Relaxed point defects in ScS2 (P-1)

Each is one defect in a periodic cell, named by the atoms that it adds and removes. Nearby atoms may have rearranged, and its site needn't be the most stable one. Unless it was free, the lattice is the bulk crystal's, which may come from another functional.

Sc in place of one S atom (S31Sc17, charge +5), loosely relaxed in r2SCAN:
48
Lattice="-2.1714 7.5374 -6.0877 -1.4053 7.7736 6.3249 9.2032 2.5866 -6.0485" pbc="T T T"
Sc 5.295 10.365 -10.167
S 3.415 10.21 -8.509
S 7.124 10.087 -8.384
Sc 3.429 7.596 -8.159
Sc 6.985 7.504 -7.883
S 1.05 6.486 -6.164
S 5.067 6.68 -6.204
S 1.97 8.349 -6.231
S 5.097 11.847 -6.053
S 5.655 8.67 -5.803
S 5.346 17.131 -5.811
S 5.971 13.739 -5.684
Sc 1.427 9.978 -4.448
Sc -0.48 7.18 -4.201
Sc 7.443 7.845 -4.158
Sc 3.81 7.647 -4.097
Sc 0.232 13.173 -4.041
Sc 4.002 12.961 -3.93
S -0.294 4.893 -3.512
S 3.53 5.242 -3.429
S 3.606 10.328 -3.412
S 3.865 15.469 -3.449
S 7.53 5.361 -3.345
S -0.386 10.881 -3.1
S 1.509 7.962 -2.805
S 1.767 2.674 -2.399
S 5.605 7.755 -2.36
S 2.029 12.873 -2.278
S 5.776 12.732 -2.19
Sc 1.536 5.189 -1.838
Sc 5.529 5.209 -1.832
Sc -2.124 9.846 -1.583
Sc 5.564 10.224 -1.612
Sc 1.762 10.408 -1.393
S -0.339 4.244 -0.085
S 3.394 4.329 -0.102
S -0.141 9.245 0.088
S 3.556 9.311 0.13
S 0.327 1.238 0.335
S 0.361 6.163 0.425
S 4.267 6.184 0.375
S 4.204 11.303 0.385
S 0.395 11.247 0.527
Sc -1.504 10.155 2.187
Sc 2.289 10.469 2.238
S 2.064 7.907 2.833
S -1.532 7.609 2.922
Sc 0.256 8.074 4.637

Sc in place of one S atom (S31Sc17, charge -1, atomic moments summing to 1.3 μB), loosely relaxed in r2SCAN:
48
Lattice="-2.1714 7.5374 -6.0877 -1.4053 7.7736 6.3249 9.2032 2.5866 -6.0485" pbc="T T T"
Sc 5.376 10.085 -10.119
S 3.504 10.116 -8.391
Sc 6.947 7.519 -8.047
Sc 3.307 7.488 -7.899
S 1.284 6.577 -6.262
S 5.174 11.85 -6.281
S 5.077 6.577 -6.203
S 1.45 11.832 -6.109
S 5.751 8.539 -5.859
S 2.086 8.462 -5.785
S 6.013 13.673 -5.635
Sc 7.932 7.869 -4.256
Sc 0.105 7.481 -4.089
Sc 3.925 7.622 -4.068
Sc 3.881 12.718 -4.06
Sc 0.142 12.928 -4.028
S 7.609 5.121 -3.751
S -0.207 10.123 -3.759
S -0.214 4.994 -3.554
S 3.758 10.168 -3.505
S 3.509 5.053 -3.43
S 3.706 15.341 -3.429
S -1.878 7.516 -2.423
S 1.938 7.568 -2.393
S 5.895 7.615 -2.432
S -1.783 12.634 -2.32
S 2.003 12.663 -2.29
S 5.683 12.687 -2.337
S 1.641 2.402 -1.973
Sc 1.691 10.08 -1.961
Sc -2.106 10.09 -1.867
Sc 5.433 5.125 -1.83
Sc 5.598 10.149 -1.717
Sc 1.443 5.057 -1.552
S -0.699 4.072 -0.348
S -0.179 9.393 -0.255
S 3.482 9.359 -0.127
S 7.59 10.037 0.178
S 4.378 6.222 0.309
Sc 0.392 2.088 0.384
S 0.783 6.401 0.486
S 4.299 11.183 0.545
S 0.507 11.128 0.708
Sc -1.427 10.259 2.235
Sc 2.495 10.36 2.223
S -1.633 7.719 2.611
S 2.223 7.89 2.846
Sc 0.215 7.6 4.385

Sc in place of one S atom (S31Sc17, charge -3), loosely relaxed in r2SCAN:
48
Lattice="-2.1714 7.5374 -6.0877 -1.4053 7.7736 6.3249 9.2032 2.5866 -6.0485" pbc="T T T"
Sc 5.423 10.287 -9.912
S 3.438 10.125 -8.365
Sc 3.239 7.522 -7.97
Sc 7.069 7.463 -7.833
S 1.398 6.38 -6.293
S 4.977 6.698 -6.144
S -1.853 7.488 -5.956
S 1.618 8.46 -6.038
S 5.24 11.894 -5.989
S 5.863 8.57 -5.778
S 5.991 13.833 -5.721
S 6.271 3.557 -5.64
Sc 0.311 13.101 -4.377
Sc 7.886 7.754 -4.154
Sc -0.06 7.345 -4.119
Sc 3.888 7.659 -4.005
Sc 3.823 12.923 -4.022
S -0.323 9.999 -3.635
S 3.572 10.217 -3.594
S -0.259 4.912 -3.482
S 3.59 5.092 -3.452
S 7.509 10.199 -3.263
S 7.365 5.28 -3.202
S 3.86 15.463 -3.218
S 1.824 7.538 -2.567
S 1.647 2.375 -2.494
S -1.639 12.629 -2.475
S 5.705 7.723 -2.355
S 1.923 12.722 -2.359
S -1.832 7.516 -2.26
S 5.649 12.687 -2.35
Sc 1.614 10.116 -1.926
Sc -2.099 10.101 -1.759
Sc 1.531 5.074 -1.689
Sc 5.191 10.202 -1.612
Sc 5.275 5.138 -1.55
S 3.132 9.277 -0.323
S -0.655 3.632 -0.124
S 3.198 3.936 -0.137
S -0.238 9.341 -0.098
Sc 1.329 2.293 0
S 0.6 6.36 0.321
S 4.565 6.514 0.425
S 0.463 11.208 0.554
Sc 2.72 10.469 1.869
Sc -1.571 10.124 2.064
S 2.276 7.96 2.686
Sc 0.365 7.515 4.292

Sc in place of one S atom (S31Sc17, charge +2, atomic moments summing to 0.7 μB), loosely relaxed in r2SCAN:
48
Lattice="-2.1714 7.5374 -6.0877 -1.4053 7.7736 6.3249 9.2032 2.5866 -6.0485" pbc="T T T"
Sc 5.369 10.208 -10.031
S 3.419 10.073 -8.424
Sc 3.219 7.496 -8.006
Sc 6.984 7.555 -7.954
S 1.335 6.432 -6.285
S 5.01 6.703 -6.223
S 1.24 11.57 -6.238
S 5.176 11.835 -6.071
S -1.913 7.762 -5.942
S 1.732 8.471 -5.934
S 5.832 8.588 -5.771
S 5.917 13.773 -5.71
Sc -0.034 7.38 -4.114
Sc 3.839 7.712 -4.071
Sc 0.237 12.839 -4.1
Sc 3.887 12.867 -4.012
Sc 7.607 7.755 -3.948
S -0.205 10.139 -3.553
S -0.202 4.957 -3.512
S 3.644 5.125 -3.53
S 3.632 10.252 -3.488
S 7.372 5.18 -3.438
S 3.793 15.427 -3.384
S 7.513 10.249 -3.307
S 1.738 2.422 -2.471
S -1.912 7.529 -2.365
S 1.859 7.629 -2.447
S -1.801 12.602 -2.383
S 5.659 7.695 -2.306
S 1.98 12.716 -2.293
S 5.736 12.771 -2.268
Sc 1.735 5.137 -1.89
Sc -2.143 10.076 -1.772
Sc 1.702 10.161 -1.765
Sc 5.43 10.241 -1.782
Sc 5.402 5.104 -1.689
S -0.404 4.108 -0.091
S -0.249 9.248 -0.094
S 3.568 9.336 -0.041
Sc 1.555 2.395 0.06
S 0.444 5.995 0.273
S 4.312 6.305 0.4
S 0.525 11.124 0.459
S 4.387 11.2 0.5
Sc -1.555 10.198 2.074
Sc 2.419 10.366 2.168
S 2.152 7.796 2.653
Sc 0.292 7.482 4.327

Sc in place of one S atom (S31Sc17, charge +4, atomic moments summing to 0.7 μB), loosely relaxed in r2SCAN:
48
Lattice="-2.1714 7.5374 -6.0877 -1.4053 7.7736 6.3249 9.2032 2.5866 -6.0485" pbc="T T T"
Sc 5.285 10.377 -10.142
S 3.406 10.205 -8.483
S 7.151 10.096 -8.386
Sc 3.411 7.597 -8.163
Sc 7.006 7.507 -7.848
S 1.877 8.305 -6.286
S 1.051 6.394 -6.184
S 5.053 6.706 -6.179
S 1.226 11.684 -6.186
S 5.143 11.862 -6.01
S 5.667 8.691 -5.788
S 5.334 17.152 -5.792
S 6.002 13.769 -5.699
Sc 1.32 9.945 -4.497
Sc -0.462 7.106 -4.206
Sc 0.355 13.187 -4.173
Sc 3.804 7.676 -4.074
Sc 7.442 7.826 -4.143
Sc 3.952 13 -3.978
S -0.264 4.855 -3.458
S 3.522 5.248 -3.419
S 3.553 10.333 -3.446
S 3.903 15.502 -3.385
S 7.463 5.356 -3.291
S -0.403 10.963 -3.091
S 1.491 7.954 -2.812
S 1.749 2.626 -2.45
S 5.596 7.769 -2.363
S 2.045 12.887 -2.281
S 5.747 12.736 -2.219
Sc 1.596 5.097 -1.774
Sc 5.423 5.208 -1.701
Sc -2.131 9.864 -1.612
Sc 5.518 10.247 -1.63
Sc 1.731 10.402 -1.449
S -0.352 4.206 -0.037
S -0.136 9.238 0.063
S 3.599 9.382 0.106
S 0.382 1.236 0.351
S 0.374 6.134 0.399
S 4.383 6.443 0.375
S 4.223 11.38 0.417
S 0.421 11.227 0.519
Sc -1.532 10.131 2.164
Sc 2.31 10.466 2.233
S 2.076 7.899 2.786
S -1.535 7.594 2.93
Sc 0.29 8.044 4.634

S in place of one Sc atom (S33Sc15, charge +1), relaxed in r2SCAN:
48
Lattice="-2.1714 7.5374 -6.0877 -1.4053 7.7736 6.3249 9.2032 2.5866 -6.0485" pbc="T T T"
Sc 5.424 10.177 -10.32
S 3.51 10.13 -8.592
Sc 7.129 7.434 -7.958
Sc 3.221 7.561 -7.965
S 1.383 6.649 -6.361
S 5.087 6.673 -6.216
S 1.36 11.774 -6.092
S 5.163 11.828 -6.134
S 5.238 16.84 -6.047
S 2.04 8.574 -5.895
S 5.891 8.589 -5.887
S 5.895 13.758 -5.69
Sc 3.829 7.742 -4.202
Sc 0.13 13.074 -4.158
Sc 7.682 7.746 -4.043
Sc 3.882 12.839 -4.008
S -0.043 7.96 -3.561
S -0.177 5.042 -3.528
S 3.574 5.205 -3.497
S 7.49 5.17 -3.465
S -0.139 10.065 -3.386
S 3.726 10.246 -3.397
S 3.831 15.405 -3.304
S 1.855 2.47 -2.473
S -1.76 7.592 -2.367
S 1.679 7.686 -2.402
S 5.685 7.67 -2.443
S -1.719 12.637 -2.442
S 1.915 12.756 -2.41
S 5.751 12.76 -2.307
Sc 5.5 5.12 -1.859
Sc 1.638 4.914 -1.844
Sc -2.113 10.192 -1.694
Sc 5.677 10.208 -1.724
Sc 1.856 10.294 -1.653
S -0.27 4.073 -0.063
S -0.233 9.339 0.023
S 0.177 0.936 0.071
S 3.559 9.289 0.062
S 0.368 6.066 0.189
S 4.263 6.2 0.244
S 4.306 11.234 0.338
S 0.533 11.265 0.386
Sc 2.377 10.432 2.147
Sc -1.446 10.314 2.155
S -1.607 7.705 2.673
S 2.128 7.884 2.661
Sc 0.244 7.678 4.447

S in place of one Sc atom (S33Sc15, charge +3, atomic moments summing to 1.3 μB), loosely relaxed in r2SCAN:
48
Lattice="-2.1714 7.5374 -6.0877 -1.4053 7.7736 6.3249 9.2032 2.5866 -6.0485" pbc="T T T"
Sc 5.374 10.186 -10.241
S 3.48 10.105 -8.514
Sc 3.376 7.522 -8.029
Sc 7.172 7.437 -7.931
S 1.376 6.718 -6.443
S 5.119 6.645 -6.223
S 1.376 11.774 -6.096
S 5.174 11.854 -6.129
S 5.285 16.887 -6.089
S 2.024 8.547 -5.872
S 5.886 8.575 -5.867
S 5.91 13.769 -5.656
Sc 3.92 7.716 -4.174
Sc 0.152 13.037 -4.147
Sc 7.698 7.732 -4.049
Sc 3.913 12.839 -4.003
S -0.162 5.055 -3.548
S 3.586 5.202 -3.5
S 7.477 5.16 -3.454
S -0.041 7.942 -3.499
S 3.662 10.231 -3.46
S -0.15 10.054 -3.387
S 7.524 10.285 -3.421
S 3.905 15.409 -3.339
S 1.85 2.449 -2.455
S 1.693 7.672 -2.386
S 5.725 7.67 -2.388
S -1.713 12.639 -2.431
S 1.945 12.749 -2.383
S -1.762 7.586 -2.316
S 5.778 12.743 -2.266
Sc 1.655 4.921 -1.84
Sc 5.488 5.121 -1.832
Sc 5.53 10.196 -1.804
Sc -2.117 10.193 -1.687
Sc 1.823 10.292 -1.638
S -0.256 4.061 -0.068
S 3.597 9.285 0.038
S -0.205 9.368 0.025
S 0.268 0.875 0.174
S 0.379 6.047 0.205
S 4.268 6.198 0.273
S 4.334 11.225 0.385
S 0.566 11.28 0.421
Sc -1.441 10.315 2.162
Sc 2.376 10.407 2.164
S 2.185 7.86 2.689
Sc 0.167 7.675 4.314

S in place of one Sc atom (S33Sc15, charge -1), relaxed in r2SCAN:
48
Lattice="-2.1714 7.5374 -6.0877 -1.4053 7.7736 6.3249 9.2032 2.5866 -6.0485" pbc="T T T"
Sc 5.455 10.179 -10.286
S 3.547 10.142 -8.586
Sc 7.128 7.431 -7.953
Sc 3.265 7.585 -7.959
S 1.459 6.722 -6.289
S 5.119 6.732 -6.163
S 5.184 11.81 -6.162
S 1.447 11.774 -6.111
S 5.21 16.777 -5.972
S 5.956 8.639 -5.898
S 2.108 8.679 -5.946
S 5.946 13.705 -5.672
Sc 3.705 7.718 -4.188
Sc 7.643 7.749 -4.038
Sc 3.916 12.812 -4.022
Sc 0.155 12.876 -3.967
S -0.106 7.671 -3.795
S -0.151 4.815 -3.474
S 3.598 5.162 -3.49
S 7.504 5.187 -3.449
S 3.768 10.238 -3.372
S -0.057 10.511 -3.355
S 3.847 15.406 -3.307
S 1.554 7.647 -2.576
S -1.694 7.579 -2.492
S 5.626 7.679 -2.462
S 1.894 2.443 -2.431
S 5.726 12.742 -2.29
S -1.887 12.768 -2.328
S 2.069 12.83 -2.29
Sc 1.663 4.9 -1.832
Sc 5.507 5.147 -1.821
Sc -1.982 10.268 -1.78
Sc 1.778 10.33 -1.755
Sc 5.713 10.225 -1.633
S -0.014 0.932 -0.125
S -0.288 4.08 -0.046
S -0.213 9.314 -0.031
S 3.512 9.283 0.044
S 0.487 6.009 0.269
S 4.277 6.208 0.299
S 0.552 11.217 0.431
S 4.298 11.2 0.395
Sc -1.441 10.219 2.184
Sc 2.395 10.372 2.172
S -1.614 7.688 2.695
S 2.151 7.838 2.724
Sc 0.25 7.685 4.462

S in place of one Sc atom (S33Sc15, charge -3), relaxed in r2SCAN:
48
Lattice="-2.1714 7.5374 -6.0877 -1.4053 7.7736 6.3249 9.2032 2.5866 -6.0485" pbc="T T T"
Sc 5.455 10.176 -10.226
S 3.451 10.119 -8.585
S 7.213 10.167 -8.546
Sc 3.162 7.535 -7.976
Sc 6.994 7.637 -8.012
S 1.266 6.744 -6.357
S 5.066 6.753 -6.222
S 5.028 11.803 -6.202
S 5.206 16.796 -5.967
S 2.113 8.595 -5.946
S 5.844 8.65 -5.812
S 5.934 13.635 -5.728
S 2.19 13.65 -5.622
Sc 7.655 7.778 -4.075
Sc 3.704 7.733 -3.979
Sc 3.947 12.748 -3.96
Sc 0.115 12.794 -4.008
S -0.285 4.972 -3.651
S 3.533 5.127 -3.654
S -0.216 10.349 -3.633
S 7.399 5.215 -3.523
S 3.739 10.229 -3.363
S 7.521 10.339 -3.41
S 3.714 15.359 -3.377
S 1.33 7.712 -2.934
S 1.865 2.52 -2.477
S 5.779 7.688 -2.406
S -1.875 12.735 -2.349
S 1.974 12.72 -2.289
S 5.75 12.823 -2.272
Sc 1.552 5.084 -1.983
Sc 5.392 5.167 -1.878
Sc -2.068 10.076 -1.93
Sc 1.604 10.151 -1.915
S 2.741 7.337 -1.498
Sc 5.719 10.312 -1.546
S -0.022 0.939 -0.197
S -0.417 4.126 -0.209
S 3.524 4.296 -0.167
S -0.252 9.229 -0.197
S 3.547 9.525 -0.087
S 0.399 5.996 0.273
S 0.462 11.123 0.375
S 4.372 11.377 0.525
Sc -1.452 10.327 2.146
Sc 2.4 10.388 2.11
S 2.101 7.824 2.605
Sc 0.199 7.717 4.366

S in place of one Sc atom (S33Sc15, charge -5), loosely relaxed in r2SCAN:
48
Lattice="-2.1714 7.5374 -6.0877 -1.4053 7.7736 6.3249 9.2032 2.5866 -6.0485" pbc="T T T"
Sc 5.545 10.324 -10.202
S 3.52 10.127 -8.569
Sc 3.191 7.592 -8.011
Sc 7.047 7.391 -7.902
S 7.03 9.977 -7.876
S 1.306 6.742 -6.375
S 5.057 6.768 -6.287
S 1.438 11.676 -6.219
S 4.908 11.86 -5.997
S 5.292 16.871 -5.98
S 2.119 8.591 -5.9
S 6.049 13.597 -5.819
S 6.065 3.83 -5.699
S 5.859 8.585 -5.629
Sc 3.784 7.728 -4.043
Sc 0.245 12.876 -4.046
Sc 3.877 12.95 -4.002
Sc 7.682 7.737 -3.913
S 3.685 5.137 -3.623
S -0.196 4.943 -3.477
S -1.249 8.008 -3.544
S 0.251 10.47 -3.517
S 7.491 10.286 -3.381
S 3.853 15.436 -3.369
S 3.806 10.256 -3.34
S 7.536 5.245 -3.208
S 1.97 2.501 -2.619
S 1.869 7.541 -2.527
S -1.733 12.732 -2.362
S 5.733 12.755 -2.352
S 5.706 7.663 -2.323
S 2.076 12.851 -2.281
Sc -1.663 10.074 -2.046
Sc 1.768 5.061 -1.948
Sc 5.42 5.159 -1.775
Sc 1.945 9.928 -1.727
Sc 5.549 10.257 -1.367
S 0.07 1 -0.366
S 3.567 8.965 -0.079
S -0.173 9.23 -0.056
S -0.409 4.041 0.028
S 0.496 5.922 0.225
S 4.027 6.251 0.179
S 0.64 11.131 0.309
Sc 2.731 10.383 1.865
Sc -1.412 10.298 2.155
S 2.171 7.847 2.602
Sc 0.238 7.73 4.302

S in place of one Sc atom (S33Sc15, charge +2, atomic moments summing to 0.7 μB), loosely relaxed in r2SCAN:
48
Lattice="-2.1714 7.5374 -6.0877 -1.4053 7.7736 6.3249 9.2032 2.5866 -6.0485" pbc="T T T"
Sc 5.41 10.181 -10.303
S 3.493 10.118 -8.555
Sc 7.155 7.439 -7.951
Sc 3.321 7.54 -8.014
S 1.376 6.69 -6.405
S 5.098 6.656 -6.22
S 1.364 11.778 -6.1
S 5.162 11.836 -6.136
S 5.235 16.861 -6.071
S 2.025 8.556 -5.897
S 5.885 8.579 -5.882
S 5.888 13.763 -5.685
Sc 3.894 7.737 -4.173
Sc 0.128 13.06 -4.156
Sc 7.694 7.739 -4.053
Sc 3.894 12.84 -4.008
S -0.17 5.057 -3.551
S 3.578 5.205 -3.501
S 7.473 5.164 -3.469
S -0.05 7.966 -3.54
S -0.142 10.071 -3.378
S 3.703 10.237 -3.428
S 7.553 10.291 -3.41
S 3.87 15.408 -3.33
S 1.844 2.468 -2.471
S 1.681 7.687 -2.401
S 5.708 7.671 -2.418
S -1.726 12.646 -2.431
S 1.922 12.751 -2.401
S -1.764 7.595 -2.348
S 5.759 12.76 -2.298
Sc 1.641 4.922 -1.846
Sc 5.489 5.122 -1.846
Sc -2.129 10.195 -1.7
Sc 5.624 10.203 -1.746
Sc 1.849 10.291 -1.641
S -0.259 4.069 -0.069
S -0.232 9.364 0.015
S 0.197 0.926 0.105
S 3.566 9.273 0.062
S 0.369 6.066 0.193
S 4.258 6.201 0.258
S 4.301 11.222 0.354
S 0.544 11.278 0.405
Sc -1.451 10.322 2.152
Sc 2.37 10.417 2.158
S 2.14 7.87 2.698
Sc 0.156 7.687 4.39

S in place of one Sc atom (S33Sc15, charge +4, atomic moments summing to 0.7 μB), loosely relaxed in r2SCAN:
48
Lattice="-2.1714 7.5374 -6.0877 -1.4053 7.7736 6.3249 9.2032 2.5866 -6.0485" pbc="T T T"
Sc 5.356 10.214 -10.233
S 3.511 10.134 -8.53
Sc 7.274 7.445 -7.949
Sc 3.77 7.611 -7.868
S 5.208 6.49 -6.1
S 1.402 11.76 -6.08
S 5.164 11.847 -6.147
S 5.804 8.512 -5.978
S 2.043 8.556 -5.992
S 5.871 13.769 -5.674
Sc 3.88 7.676 -4.172
Sc 7.674 7.722 -4.081
Sc 0.191 12.867 -4.068
Sc 3.91 12.819 -4.004
S -0.106 5.11 -3.566
S 7.387 10.301 -3.568
S 3.58 5.173 -3.479
S 7.492 5.175 -3.455
S -0.011 7.946 -3.517
S 3.619 10.192 -3.491
S 4.019 15.419 -3.36
S -0.122 10.086 -3.344
S 1.785 2.437 -2.446
S 1.7 7.679 -2.378
S 5.69 7.669 -2.414
S -1.793 12.678 -2.426
S -1.731 7.613 -2.334
S 5.795 12.747 -2.258
S 2.026 12.751 -2.33
Sc 5.473 10.19 -1.851
Sc 1.671 4.945 -1.803
Sc 5.508 5.134 -1.824
Sc -2.103 10.207 -1.677
Sc 1.85 10.292 -1.58
S -0.029 14.762 -0.75
S 7.363 9.342 -0.051
S -0.202 4.076 -0.041
S -0.195 9.378 0.053
S 0.223 0.857 0.161
S 3.494 9.191 0.176
S 0.439 6.063 0.261
S 4.218 6.203 0.328
S 4.272 11.14 0.353
S 0.558 11.3 0.456
Sc -1.454 10.369 2.121
Sc 2.326 10.422 2.249
S 2.297 7.759 3.102
Sc -0.161 7.714 4.251

S in place of one Sc atom (S33Sc15, charge -2, atomic moments summing to 0.7 μB), loosely relaxed in r2SCAN:
48
Lattice="-2.1714 7.5374 -6.0877 -1.4053 7.7736 6.3249 9.2032 2.5866 -6.0485" pbc="T T T"
Sc 5.474 10.172 -10.241
S 3.457 10.128 -8.614
S 7.204 10.164 -8.531
Sc 3.174 7.564 -7.99
Sc 7.018 7.642 -7.997
S 1.303 6.752 -6.341
S 5.034 6.743 -6.21
S 1.397 11.789 -6.175
S 5.079 11.809 -6.178
S 2.088 8.647 -6.005
S 5.238 16.773 -5.995
S 5.832 8.635 -5.812
S 5.924 13.68 -5.726
Sc 7.622 7.765 -4.059
Sc 3.681 7.763 -4.043
Sc 0.124 12.829 -4.047
Sc 3.944 12.793 -3.98
S -0.207 5.005 -3.577
S 3.515 5.128 -3.58
S 7.403 5.198 -3.533
S -0.191 10.338 -3.522
S 7.535 10.323 -3.414
S 3.745 15.375 -3.368
S 3.754 10.261 -3.337
S 1.246 7.875 -3.06
S 1.858 2.441 -2.486
S 5.738 7.683 -2.415
S -1.854 12.674 -2.392
S 1.977 12.776 -2.321
S 5.761 12.834 -2.294
Sc 1.555 4.882 -1.877
Sc 5.432 5.141 -1.886
Sc -2.114 10.024 -1.869
Sc 1.672 10.291 -1.838
S 2.594 7.344 -1.657
Sc 5.74 10.297 -1.575
S -0.028 0.924 -0.202
S -0.418 4.095 -0.167
S -0.237 9.285 -0.115
S 3.519 9.443 -0.04
S 0.393 5.986 0.247
S 4.352 6.142 0.385
S 0.481 11.199 0.38
S 4.34 11.318 0.46
Sc -1.459 10.323 2.133
Sc 2.377 10.388 2.106
S 2.099 7.807 2.61
Sc 0.2 7.649 4.381
